Relaxed structures from a DFT study of HBr adsorbed on fluorinated bixbyite In2O3(111), with 3.4 bridging F per nm²

They can include metastable forms and reference structures, such as a clean host or a free molecule. Learned potentials proposed many of the starting structures, and made any amorphous part.

A slab (BrF12HIn48O66), relaxed in r2SCAN+rVV10 with the first 43 atoms held:
128
Lattice="14.3236 0 0 -7.1618 12.4046 0 0 0 26" pbc="T T F"
F 4.151 0.143 5.001
F 12.12 3.526 5
F 5.206 8.733 5
F -0.077 6.39 5.285
F 1.662 9.144 5.285
F -1.592 9.274 5.285
O 3.451 6.006 5.653
O -3.689 6.41 5.653
O 0.231 12.391 5.653
O 8.844 3.03 5.839
O 5.36 3.228 5.839
O 7.274 6.145 5.839
O 10.521 0.148 5.889
O 2.026 3.216 5.889
O 8.93 9.039 5.889
In -1.907 5.341 6.19
In 3.485 8.084 6.189
In -1.586 11.382 6.19
In 3.672 1.929 6.34
In 7.034 1.99 6.258
In 10.812 2.217 6.339
In 9.079 5.097 6.258
In 5.365 5.315 6.258
In 6.994 8.256 6.339
In -0.003 8.269 6.433
In 1.715 5.209 6.535
In -3.512 8.311 6.535
In 1.789 11.287 6.535
In 0.351 2.24 6.654
In -5.401 10.977 6.654
In 5.042 11.591 6.654
O 1.878 0.639 6.799
O 12.827 1.309 6.797
O 6.772 10.455 6.797
O -0.246 4.362 7.107
O 3.502 10.012 7.106
O -3.265 10.432 7.107
O 5.278 0.785 7.202
O 11.001 4.179 7.202
O 5.2 7.438 7.201
O -1.668 7.31 7.318
O 1.661 7.307 7.317
O -0.001 10.191 7.318
O 7.297 2.261 8.325
O 5.484 4.971 8.348
O 8.728 5.246 8.35
O 10.549 1.829 8.514
O 3.489 2.354 8.532
O 7.464 8.216 8.571
O 1.94 4.879 8.707
O -3.922 8.283 8.734
O 1.956 11.641 8.697
O 0.293 2.024 8.825
O -5.557 11.14 8.823
O 5.242 11.657 8.817
In 2.066 0.876 9.145
In 12.535 1.356 9.131
In 6.862 10.198 9.112
In 5.423 1.303 9.207
In 10.48 4.024 9.187
In 5.607 7.065 9.229
In -0.001 4.14 9.306
In -3.583 10.336 9.308
In 3.555 10.335 9.292
In 8.743 1.196 9.444
In 7.182 4.162 9.404
In 3.84 4.23 9.463
In 1.795 6.919 9.471
In -2.06 7.396 9.46
In 0.262 10.483 9.467
In 8.902 6.995 9.586
O -0.304 6.255 9.795
O 1.876 9.023 9.782
O -1.612 9.512 9.798
O -1.934 3.397 9.924
O 5.161 9.052 9.886
O -3.259 12.376 9.925
O 6.864 0.035 10.117
O 10.858 5.909 10.091
O 3.782 6.431 10.122
O 8.891 3.265 10.339
O 5.61 3.057 10.383
O 7.066 6.077 10.476
O 7.131 10.565 11.219
O 1.669 1.005 11.274
O 12.637 0.956 11.26
O 9.116 0.805 11.449
O 0.27 3.923 11.484
O 3.342 4.089 11.46
O -3.905 10.222 11.512
O 3.591 10.661 11.49
O 9.209 7.501 11.669
O 1.496 6.961 11.803
O 0.354 10.192 11.82
O -1.902 7.594 11.905
In -0.321 6.013 11.979
In 2.083 9.076 11.972
In 5.297 9.424 12.04
In -1.779 9.67 11.97
In -0.012 0.05 12.128
In -1.685 3.012 12.087
In -3.667 12.362 12.095
In 10.7 6.111 12.223
In 3.526 6.053 12.322
In 8.628 9.408 12.318
In 0.152 12.386 12.316
In 10.833 0.16 12.443
In 1.91 2.937 12.426
In 8.959 2.857 12.426
In 5.248 3.164 12.466
O 9.017 4.918 12.689
In 7.321 6.269 12.659
O 3.759 8.135 12.748
O -1.795 11.602 12.745
O -1.951 4.989 12.778
O 6.865 8.357 12.804
O 7.039 2.068 12.863
O 5.461 5.222 12.884
O 3.669 1.847 13.004
O 10.906 2.214 12.999
F 0.025 1.912 13.305
F -5.587 11.499 13.268
F 5.487 11.522 13.288
F 2.141 4.765 13.615
F 1.939 11.881 13.626
F -4.726 8.958 14.271
H 9.091 8.167 14.7
Br 8.152 6.646 15.237

A slab (BrF12HIn48O66), relaxed in r2SCAN+rVV10 with the first 43 atoms held:
128
Lattice="14.3236 0 0 -7.1618 12.4046 0 0 0 26" pbc="T T F"
F 4.151 0.143 5.001
F 12.12 3.526 5
F 5.206 8.733 5
F -0.077 6.39 5.285
F 1.662 9.144 5.285
F -1.592 9.274 5.285
O 3.451 6.006 5.653
O -3.689 6.41 5.653
O 0.231 12.391 5.653
O 8.844 3.03 5.839
O 5.36 3.228 5.839
O 7.274 6.145 5.839
O 10.521 0.148 5.889
O 2.026 3.216 5.889
O 8.93 9.039 5.889
In -1.907 5.341 6.19
In 3.485 8.084 6.189
In -1.586 11.382 6.19
In 3.672 1.929 6.34
In 7.034 1.99 6.258
In 10.812 2.217 6.339
In 9.079 5.097 6.258
In 5.365 5.315 6.258
In 6.994 8.256 6.339
In -0.003 8.269 6.433
In 1.715 5.209 6.535
In -3.512 8.311 6.535
In 1.789 11.287 6.535
In 0.351 2.24 6.654
In -5.401 10.977 6.654
In 5.042 11.591 6.654
O 1.878 0.639 6.799
O 12.827 1.309 6.797
O 6.772 10.455 6.797
O -0.246 4.362 7.107
O 3.502 10.012 7.106
O -3.265 10.432 7.107
O 5.278 0.785 7.202
O 11.001 4.179 7.202
O 5.2 7.438 7.201
O -1.668 7.31 7.318
O 1.661 7.307 7.317
O -0.001 10.191 7.318
O 7.311 2.243 8.33
O 5.451 4.942 8.326
O 8.714 5.207 8.327
O 10.553 1.844 8.535
O 3.48 2.338 8.536
O 7.445 8.22 8.534
O 1.931 4.872 8.709
O -3.912 8.291 8.708
O 1.971 11.646 8.706
O 0.294 2.025 8.836
O -5.562 11.137 8.834
O 5.261 11.65 8.834
In 2.059 0.868 9.153
In 5.42 1.285 9.209
In 12.54 1.352 9.152
In 10.493 4.048 9.206
In 5.567 7.065 9.205
In 6.879 10.185 9.154
In -0.003 4.145 9.321
In -3.582 10.332 9.311
In 3.574 10.337 9.311
In 7.159 4.132 9.367
In 8.757 1.204 9.464
In 3.823 4.215 9.461
In 1.779 6.918 9.475
In 8.896 6.982 9.459
In -2.062 7.394 9.474
In 0.274 10.488 9.469
O -0.306 6.245 9.802
O 1.895 9.028 9.781
O -1.605 9.535 9.786
O -1.928 3.394 9.928
O 5.181 9.04 9.932
O -3.262 12.371 9.932
O 6.876 0.043 10.128
O 10.828 5.935 10.113
O 3.771 6.416 10.114
O 5.597 3.04 10.38
O 8.886 3.326 10.381
O 6.996 6.032 10.378
O 1.663 0.965 11.297
O 12.65 0.96 11.299
O 7.163 10.479 11.299
O 9.122 0.844 11.465
O 0.247 3.937 11.537
O 3.326 4.073 11.464
O 9.019 7.482 11.464
O -3.891 10.216 11.518
O 3.624 10.659 11.517
O 1.512 6.959 11.772
O -1.885 7.629 11.823
O 0.378 10.204 11.826
In -0.352 6.045 12.013
In 2.109 9.074 11.967
In -1.764 9.69 11.967
In -1.72 3.059 12.094
In 5.361 9.4 12.1
In -3.663 12.35 12.099
In 14.32 0.001 12.164
In 7.331 0.006 12.321
In 3.512 6.05 12.301
In 10.629 6.335 12.3
In 10.837 0.179 12.444
In 1.893 2.923 12.443
In 8.741 9.298 12.444
In 8.955 2.953 12.461
In 5.236 3.161 12.459
In 7.273 6.282 12.458
O -2.061 5.046 12.722
O 3.793 8.127 12.754
O -1.777 11.622 12.752
O 7.049 2.11 12.877
O 8.947 5.049 12.875
O 5.461 5.233 12.873
O 3.662 1.841 13.013
O 10.885 2.249 13.014
O 6.919 8.306 13.011
F 0.066 1.876 13.335
F -5.562 11.408 13.329
F 5.497 11.511 13.327
F -4.13 8.13 13.649
F 1.949 11.917 13.644
F 2.194 4.774 13.651
Br 0.07 6.706 14.88
H -1.261 7.185 15.066

A slab (BrF12HIn48O66), relaxed in r2SCAN+rVV10 with the first 43 atoms held:
128
Lattice="14.3236 0 0 -7.1618 12.4046 0 0 0 26" pbc="T T F"
F 4.151 0.143 5.001
F 12.12 3.526 5
F 5.206 8.733 5
F -0.077 6.39 5.285
F 1.662 9.144 5.285
F -1.592 9.274 5.285
O 3.451 6.006 5.653
O -3.689 6.41 5.653
O 0.231 12.391 5.653
O 8.844 3.03 5.839
O 5.36 3.228 5.839
O 7.274 6.145 5.839
O 10.521 0.148 5.889
O 2.026 3.216 5.889
O 8.93 9.039 5.889
In -1.907 5.341 6.19
In 3.485 8.084 6.189
In -1.586 11.382 6.19
In 3.672 1.929 6.34
In 7.034 1.99 6.258
In 10.812 2.217 6.339
In 9.079 5.097 6.258
In 5.365 5.315 6.258
In 6.994 8.256 6.339
In -0.003 8.269 6.433
In 1.715 5.209 6.535
In -3.512 8.311 6.535
In 1.789 11.287 6.535
In 0.351 2.24 6.654
In -5.401 10.977 6.654
In 5.042 11.591 6.654
O 1.878 0.639 6.799
O 12.827 1.309 6.797
O 6.772 10.455 6.797
O -0.246 4.362 7.107
O 3.502 10.012 7.106
O -3.265 10.432 7.107
O 5.278 0.785 7.202
O 11.001 4.179 7.202
O 5.2 7.438 7.201
O -1.668 7.31 7.318
O 1.661 7.307 7.317
O -0.001 10.191 7.318
O 7.311 2.256 8.324
O 5.478 4.969 8.341
O 8.734 5.244 8.345
O 10.544 1.833 8.521
O 3.49 2.361 8.526
O 7.465 8.216 8.568
O 1.943 4.882 8.704
O -3.915 8.28 8.729
O 1.96 11.632 8.706
O 0.291 2.022 8.819
O -5.567 11.144 8.824
O 5.255 11.646 8.827
In 2.066 0.88 9.135
In 12.535 1.352 9.125
In 6.878 10.189 9.143
In 5.423 1.302 9.206
In 10.486 4.031 9.195
In 5.589 7.073 9.212
In 0.003 4.139 9.301
In -3.579 10.342 9.305
In 3.563 10.332 9.307
In 7.185 4.151 9.37
In 8.746 1.19 9.453
In 3.839 4.231 9.46
In 1.789 6.922 9.471
In -2.065 7.399 9.487
In 0.251 10.474 9.481
In 8.918 7.003 9.569
O -0.302 6.253 9.785
O 1.883 9.023 9.792
O -1.62 9.517 9.823
O -1.928 3.388 9.913
O 5.178 9.046 9.924
O -3.262 12.393 9.911
O 6.87 0.038 10.109
O 10.831 5.909 10.128
O 3.779 6.433 10.123
O 5.619 3.062 10.377
O 8.89 3.298 10.367
O 7.057 6.078 10.41
O 12.629 0.938 11.258
O 1.652 1.004 11.257
O 7.153 10.487 11.29
O 9.101 0.813 11.458
O 0.288 3.923 11.467
O 3.357 4.09 11.462
O -3.942 10.243 11.452
O 3.606 10.651 11.507
O 9.164 7.48 11.682
O 1.495 6.963 11.81
O 0.338 10.179 11.841
O -1.912 7.579 11.873
In -0.331 6.011 11.966
In 2.086 9.084 11.981
In -1.837 9.659 12.032
In -0.018 0.029 12.116
In -1.678 2.996 12.074
In 5.336 9.401 12.088
In -3.684 12.364 12.079
In 3.509 6.054 12.32
In 10.684 6.108 12.297
In 0.141 12.38 12.31
In 10.821 0.16 12.444
In 1.907 2.934 12.414
In 8.935 2.878 12.446
In 5.242 3.161 12.457
In 7.289 6.271 12.503
In 8.693 9.386 12.451
O -1.947 4.955 12.727
O -1.806 11.63 12.709
O 8.919 4.956 12.827
O 3.774 8.131 12.755
O 7.026 2.072 12.873
O 5.47 5.236 12.883
O 3.658 1.85 12.996
O 10.888 2.225 12.985
O 6.904 8.307 12.972
F 0.007 1.912 13.286
F 5.485 11.507 13.298
F -5.603 11.577 13.282
F 2.159 4.764 13.617
F 1.94 11.883 13.632
F -3.585 6.468 14.548
Br -3.87 9.364 14.531
H -3.672 7.432 14.703

A slab (BrF12HIn48O66), relaxed in r2SCAN+rVV10 with the first 43 atoms held:
128
Lattice="14.3236 0 0 -7.1618 12.4046 0 0 0 26" pbc="T T F"
F 4.151 0.143 5.001
F 12.12 3.526 5
F 5.206 8.733 5
F -0.077 6.39 5.285
F 1.662 9.144 5.285
F -1.592 9.274 5.285
O 3.451 6.006 5.653
O -3.689 6.41 5.653
O 0.231 12.391 5.653
O 8.844 3.03 5.839
O 5.36 3.228 5.839
O 7.274 6.145 5.839
O 10.521 0.148 5.889
O 2.026 3.216 5.889
O 8.93 9.039 5.889
In -1.907 5.341 6.19
In 3.485 8.084 6.189
In -1.586 11.382 6.19
In 3.672 1.929 6.34
In 7.034 1.99 6.258
In 10.812 2.217 6.339
In 9.079 5.097 6.258
In 5.365 5.315 6.258
In 6.994 8.256 6.339
In -0.003 8.269 6.433
In 1.715 5.209 6.535
In -3.512 8.311 6.535
In 1.789 11.287 6.535
In 0.351 2.24 6.654
In -5.401 10.977 6.654
In 5.042 11.591 6.654
O 1.878 0.639 6.799
O 12.827 1.309 6.797
O 6.772 10.455 6.797
O -0.246 4.362 7.107
O 3.502 10.012 7.106
O -3.265 10.432 7.107
O 5.278 0.785 7.202
O 11.001 4.179 7.202
O 5.2 7.438 7.201
O -1.668 7.31 7.318
O 1.661 7.307 7.317
O -0.001 10.191 7.318
O 7.317 2.248 8.322
O 5.459 4.931 8.314
O 8.713 5.201 8.319
O 10.558 1.85 8.54
O 3.476 2.335 8.535
O 7.441 8.224 8.522
O 1.928 4.871 8.711
O -3.911 8.281 8.707
O 1.974 11.648 8.705
O 0.292 2.046 8.849
O -5.554 11.132 8.845
O 5.256 11.648 8.832
In 12.544 1.349 9.133
In 2.057 0.868 9.163
In 5.416 1.285 9.207
In 10.48 4.035 9.2
In 5.577 7.066 9.198
In 6.877 10.188 9.152
In -0.009 4.18 9.331
In -3.562 10.321 9.346
In 3.564 10.329 9.328
In 7.152 4.126 9.359
In 8.882 6.979 9.428
In 8.753 1.199 9.462
In 3.829 4.214 9.453
In 1.814 6.925 9.462
In -2.073 7.386 9.468
In 0.274 10.49 9.482
O -0.309 6.259 9.828
O 1.908 9.024 9.793
O -1.599 9.527 9.83
O 5.187 9.04 9.932
O -3.267 12.372 9.945
O -1.928 3.405 9.951
O 6.885 0.075 10.118
O 10.803 5.898 10.14
O 3.81 6.389 10.095
O 5.593 3.04 10.377
O 8.875 3.327 10.374
O 6.998 6.021 10.37
O 12.657 0.935 11.274
O 1.653 0.99 11.311
O 7.152 10.484 11.3
O 8.951 7.544 11.41
O 9.144 0.873 11.47
O 3.318 4.062 11.453
O 3.623 10.653 11.541
O 0.185 4.029 11.611
O -3.864 10.206 11.564
O 1.606 6.916 11.667
O -1.996 7.554 11.711
O 0.414 10.272 11.736
In 2.068 9.05 12.034
In -1.661 2.987 12.056
In -0.292 6.189 12.064
In 5.34 9.392 12.098
In -1.686 9.625 12.068
In -3.63 12.335 12.111
In -7.159 12.398 12.165
In 7.341 0.018 12.314
In 3.528 6.042 12.294
In 10.539 6.43 12.254
In 10.841 0.177 12.449
In 1.891 2.938 12.448
In 8.964 2.966 12.442
In 7.248 6.303 12.447
In 8.717 9.333 12.443
In 5.238 3.151 12.454
O 3.793 8.115 12.756
O -1.746 11.609 12.757
O 7.065 2.128 12.873
O -2.078 5.064 12.935
O 8.962 5.083 12.857
O 5.466 5.222 12.868
O 3.666 1.835 13.009
O 10.927 2.298 12.992
O 6.905 8.318 13.022
F 0.021 1.905 13.32
F -5.579 11.421 13.343
F 5.5 11.567 13.345
F 2.176 4.744 13.638
F -4.204 8.102 13.64
F 1.964 11.963 13.655
H -2.086 4.995 13.9
Br -0.094 8.055 14.123
